Relaxed structures: amorphous SiO2/HfO2 with an oxide layer of 75% Yb and 25% Ca

Each slab has the added oxide between SiO2 below and HfO2 above. Learned potentials melted, quenched and relaxed it. DFT then relaxed only its middle, for up to 12 steps.

A slab (Ca2Hf24O107Si24Yb6), relaxed in r2SCAN:
163
Lattice="10.5 0 0 0 10.5 0 0 0 29" pbc="T T F"
O 7.371 4.934 5.314
O 4.651 5.591 5.286
O 2.756 3.813 5.522
O 6.246 7.569 5.5
O 1.428 1.684 5.561
O 9.384 2.866 5.556
O 9.777 0.232 5.825
Si 6.162 5.963 5.803
O 4.251 1.66 5.988
Si 10.389 1.69 6.129
Si 8.045 3.649 6.142
Si 3.29 5.213 6.104
O 2.093 6.323 6.117
O 6.211 10.37 6.127
Si 2.782 2.344 6.21
O 6.855 2.518 6.165
O 8.3 8.687 6.274
Si 6.706 8.83 6.446
O 0.492 8.458 6.464
Si 5.757 1.38 6.601
Si 9.676 9.382 6.709
Si 1.117 7.121 7.155
O 6.214 5.723 7.408
O 8.59 4.231 7.582
O 3.717 4.89 7.635
O 10.267 6.33 7.641
O 10.495 1.789 7.761
O 2.528 2.356 7.829
O 6.161 8.542 7.943
O 5.701 1.542 8.214
O 3.781 9.411 8.197
O 9.468 9.701 8.28
O 0.676 4.146 8.446
Si 9.78 4.975 8.407
Si 5.046 5.304 8.44
O 2.06 7.514 8.427
Si 1.121 2.605 8.602
Si 4.804 8.386 8.866
O 4.716 6.735 9.171
O 5.347 3.996 9.329
Ca 3.487 0.67 9.412
Si 6.07 2.569 9.53
O 9.122 5.163 9.847
Si 9.886 9.326 9.813
O 7.588 2.943 9.965
Si 1.505 7.165 9.97
O 10.497 7.844 9.999
O 1.576 2.274 10.078
O 4.826 8.96 10.449
O 1.413 5.657 10.462
O 0.5 10.309 10.48
O 8.504 9.52 10.633
O 5.347 1.804 10.807
Si 8.272 4.195 10.838
O 2.473 7.948 10.979
Yb 1.115 3.839 11.421
O 7.124 5.192 11.435
Si 3.631 8.883 11.575
O 2.888 10.413 11.557
O 9.441 3.587 11.8
Si 1.257 0.072 11.927
O 6.418 10.299 12.037
Si 7.767 9.403 12.053
Si 5.997 1.327 12.294
O 7.446 7.847 12.337
O 0.734 1.483 12.493
O 7.158 2.347 12.739
Si 7.12 6.284 12.683
O 2.46 4.048 12.951
O 4.032 8.458 13.047
O 0.976 9.386 13.018
Yb 9.256 1.871 13.172
O 8.643 10.199 13.203
O 5.724 6.186 13.492
O 4.976 1.399 13.563
O 8.219 5.632 13.656
O 1.799 6.34 14.107
Ca 5.794 3.912 14.176
Si 2.352 4.811 14.336
Hf 0.918 8.14 14.5
O 9.496 7.743 14.649
Yb 4.218 7.221 14.673
O 3.818 5.076 15.078
Si 5.02 0.963 15.184
O 9.614 2.065 15.196
Yb 8.584 9.69 15.281
O 3.712 0.073 15.47
O 1.694 3.847 15.493
Hf 8.409 6.232 15.543
O 6.391 0.114 15.601
O 2.54 8.236 15.68
O 7.154 4.518 15.838
O 4.88 2.429 15.924
O 10.035 5.262 16.012
O 7.373 8.102 16.103
O 0.096 9.446 16.057
Hf 10.343 3.404 16.448
Yb 3.469 3.711 16.897
Hf 3.165 9.522 17.053
O 4.723 8.059 17.205
Hf 6.414 9.277 17.458
O 8.157 5.954 17.627
O 8.458 10.383 17.64
O 1.688 0.451 17.675
O 5.062 4.947 17.696
O 4.843 0.016 17.835
Hf 6.974 4.293 17.776
O 8.823 3.001 17.9
O 1.168 3.193 17.964
Hf 0.063 9.721 17.986
O 1.79 8.45 18.307
O 6.511 2.565 18.786
O 3.528 2.679 18.802
Hf 8.271 1.418 19.039
Yb 4.98 6.618 18.977
O 6.772 8.075 19.002
O 9.922 8.143 19.051
Hf 1.733 1.744 19.186
Hf 4.941 1.359 19.28
Hf 1.234 6.84 19.348
Hf 8.359 6.891 19.301
O 10.236 0.686 19.531
O 2.976 5.927 19.568
O 6.71 0.265 19.734
O 6.771 5.481 19.712
O 10.164 5.671 19.734
O 3.164 0.372 19.832
O 4.906 1.583 21.345
O 8.415 1.586 21.343
O 1.412 6.833 21.348
O 4.909 6.834 21.348
O 8.413 6.837 21.345
O 1.411 1.584 21.351
O 1.41 4.311 21.541
O 4.907 4.312 21.537
O 8.409 4.314 21.538
O 1.412 9.559 21.539
O 4.908 9.562 21.543
O 8.412 9.566 21.539
Hf 3.159 0.18 21.837
Hf 6.66 0.179 21.83
Hf 10.163 0.182 21.832
Hf 3.158 5.431 21.832
Hf 6.658 5.431 21.831
Hf 10.159 5.431 21.831
Hf 1.409 2.846 22.933
Hf 4.908 2.845 22.926
Hf 8.409 2.844 22.926
Hf 1.41 8.095 22.931
Hf 4.909 8.095 22.931
Hf 8.411 8.098 22.927
O 3.161 1.557 23.305
O 6.66 1.556 23.296
O 10.16 1.556 23.303
O 3.159 6.806 23.303
O 6.661 6.806 23.299
O 10.16 6.808 23.299
O 3.159 3.998 23.359
O 6.656 3.995 23.352
O 10.157 3.997 23.357
O 3.158 9.247 23.363
O 6.66 9.247 23.356
O 10.16 9.249 23.357

A slab (Ca2Hf24O107Si24Yb6), relaxed in r2SCAN:
163
Lattice="10.5 0 0 0 10.5 0 0 0 29" pbc="T T F"
O 0.847 8.879 5.116
O 0.932 1.259 5.331
O 0.265 6.257 5.443
O 2.784 7.264 5.458
Si 1.23 7.497 5.886
O 1.045 3.868 6.036
Si 0.783 10.255 5.967
O 8.918 4.305 6.105
O 5.348 8.243 6.068
O 4.71 5.647 6.196
Si 10.377 4.962 6.349
Si 4.135 7.156 6.315
Si 1.398 2.364 6.46
O 9.794 10.191 6.563
O 8.168 1.87 6.686
O 2.973 2.084 6.762
O 4.761 0.127 6.852
O 6.418 3.913 6.883
O 2.071 10.156 6.985
Si 7.937 3.423 7.06
Si 5.804 9.42 7.136
O 7.31 9.97 7.068
Si 8.584 0.428 7.31
Si 3.33 0.616 7.392
Si 5.347 4.935 7.511
O 1.03 7.616 7.515
O 0.608 2.029 7.841
O 10.328 5.417 7.912
O 3.703 7.353 7.874
O 4.253 4.157 8.421
O 5.888 6.121 8.534
O 8.192 3.64 8.633
O 5.713 8.797 8.64
Si 0.256 6.779 8.68
O 9.165 0.664 8.832
Si 4.938 7.411 8.93
O 3.46 0.611 8.999
O 9.353 7.416 9.164
Si 10.46 1.597 9.264
O 1.398 6.687 9.834
Si 3.948 3.855 10.029
O 1.085 0.763 10.073
O 10.096 2.93 10.131
Si 8.68 3.748 10.157
Si 2.683 1.02 10.346
O 2.946 2.634 10.395
O 4.104 7.555 10.351
Si 8.479 6.965 10.48
O 8.605 5.308 10.595
O 7.019 7.601 10.623
O 3.3 5.16 10.743
O 5.352 3.557 10.787
Si 2.698 6.662 10.82
O 5.96 0.932 11.211
O 7.794 2.882 11.203
Yb 5.761 9.343 11.317
O 3.19 0.012 11.498
Si 6.266 2.446 11.566
O 9.515 7.477 11.655
O 2.252 7.228 12.249
O 7.571 9.557 12.512
Yb 1.698 9.485 12.638
O 0.335 0.494 12.783
O 6.131 2.829 13.178
Si 9.4 7.25 13.228
O 5.46 8.475 13.386
Yb 9.044 0.268 13.55
O 7.763 7.059 13.577
Si 7.03 8.592 13.73
O 10.281 6.037 13.805
Ca 5.901 5.366 13.972
O 9.91 8.631 13.969
O 2.445 8.859 14.432
Yb 1.958 6.819 14.56
Si 6.407 2.25 14.731
O 8.057 1.878 14.794
O 3.806 5.565 14.754
O 7.582 9.275 15.074
O 5.53 1.001 15.153
Ca 4.274 9.553 15.524
O 6.318 3.666 15.571
O 9.759 0.367 15.729
Yb 9.718 5.404 15.777
O 5.596 6.865 16.036
O 0.421 7.32 16.099
Hf 9.478 8.793 16.074
Si 9.072 1.789 16.244
O 9.674 3.308 16.181
O 1.278 4.894 16.261
Si 4.183 6.066 16.254
O 8.41 7.075 16.286
O 2.955 7.02 16.697
O 7.865 1.703 17.409
O 4.487 5.041 17.5
Hf 6.903 7.422 17.545
O 2.927 9.775 17.541
O 8.086 9.245 17.634
O 10.335 1.697 17.784
Yb 6.239 3.648 17.753
Hf 0.859 3.671 17.777
O 5.486 9.029 17.765
O 5.253 1.736 17.927
O 0.178 9.034 17.885
O 10.029 5.434 17.95
O 7.213 5.494 18
Hf 1.18 6.835 17.981
Hf 6.562 0.197 18.178
O 2.308 2.216 18.204
Hf 1.37 0.276 18.314
O 2.006 5.053 18.791
Hf 3.902 8.995 19.215
O 2.638 7.437 19.287
Hf 3.908 1.822 19.378
Hf 9.037 1.955 19.399
O 7.795 3.526 19.41
Hf 8.699 5.422 19.412
Hf 3.822 5.623 19.391
O 7.925 7.368 19.396
Hf 9.227 8.948 19.396
O 7.901 0.236 19.651
O 10.378 3.567 19.745
O 4.78 3.719 19.745
O 5.107 7.177 19.721
O 5.213 0.144 19.814
O 2.665 0.164 19.826
O 10.435 7.218 19.786
O 10.458 0.195 19.864
O 3.974 1.944 21.459
O 9.221 1.942 21.456
O 3.969 5.436 21.462
O 9.218 5.436 21.463
O 3.972 8.935 21.463
O 9.22 8.933 21.461
O 1.246 1.938 21.656
O 6.498 1.937 21.651
O 1.244 5.437 21.665
O 6.495 5.436 21.659
O 1.246 8.935 21.659
O 6.496 8.936 21.656
Hf 0.134 0.187 21.943
Hf 5.384 0.187 21.945
Hf 0.131 3.687 21.948
Hf 5.38 3.686 21.944
Hf 5.381 7.184 21.945
Hf 0.131 7.186 21.951
Hf 2.719 1.937 23.043
Hf 7.968 1.937 23.04
Hf 2.717 5.435 23.048
Hf 7.966 5.435 23.046
Hf 2.717 8.935 23.047
Hf 7.966 8.935 23.044
O 4.012 0.189 23.415
O 9.26 0.189 23.41
O 4.009 3.686 23.418
O 9.26 3.685 23.42
O 4.009 7.186 23.416
O 9.258 7.186 23.422
O 1.571 0.188 23.47
O 6.821 0.189 23.469
O 1.569 3.685 23.475
O 6.819 3.685 23.469
O 1.568 7.189 23.479
O 6.818 7.187 23.472
